Er2CH2 (I-4m2)

Er2CH2 was built from Y2CH2 (I-4m2; itself a randomly generated crystal) by replacing Y by Lu, then replacing Lu by Er.

Structure relaxed by PBEsol in the program VASP. Relaxed separately: the machine-learned potential PET-OMat-S.

Computing times, on virtual CPUs of a shared Intel Xeon server
Method | k-points | One run
PBEsol (VASP) | 10×10×10 | 5.7 min on 16 CPUs
PET-OMat-S | n/a | under 1 s on 1 CPU
One run is the wall time to compute the 5-atom cell from scratch, at fixed geometry with those k-points, plus any analysis of its bands, orbitals and charges, which differs between methods.

A machine-learned potential finds that this structure, once disturbed, distorts and gains at least 211 meV per atom. The formation energy's elemental references include diamond-cubic C. PBEsol: Without U the 4f levels lie too near the Fermi level. The density of states is a broadened average over interpolated bands, and can be 20% or more from the value at the Fermi level itself. Bulk Er2CH2 was computed with parallel spins. At its relaxed geometry under PBEsol, one antiparallel start ends within 15 meV per magnetic atom, so the true order is left open.

Tetragonal, I-4m2 (No. 119), with a = 4.014 Å, c = 12.614 Å
H 2a (0, 0, 0), 2c (0, 1/2, 1/4)
C 2b (0, 0, 1/2)
Er 4f (0, 1/2, 0.0814)

Method | Formation energy (eV/atom) | Spin moment per atom (μB) | Volume per atom (Å³) | Density of states at E_F (states/eV per atom)
PBEsol | −0.116 | 1.16 | 20.33 | 2.00
PET-OMat-S | −0.228 | n/a | 20.97 | n/a

It has no band gap in PBEsol, and the states at the Fermi level are mainly Er f.

At 0 K, PET-OMat-S finds almost no stiffness against one strain.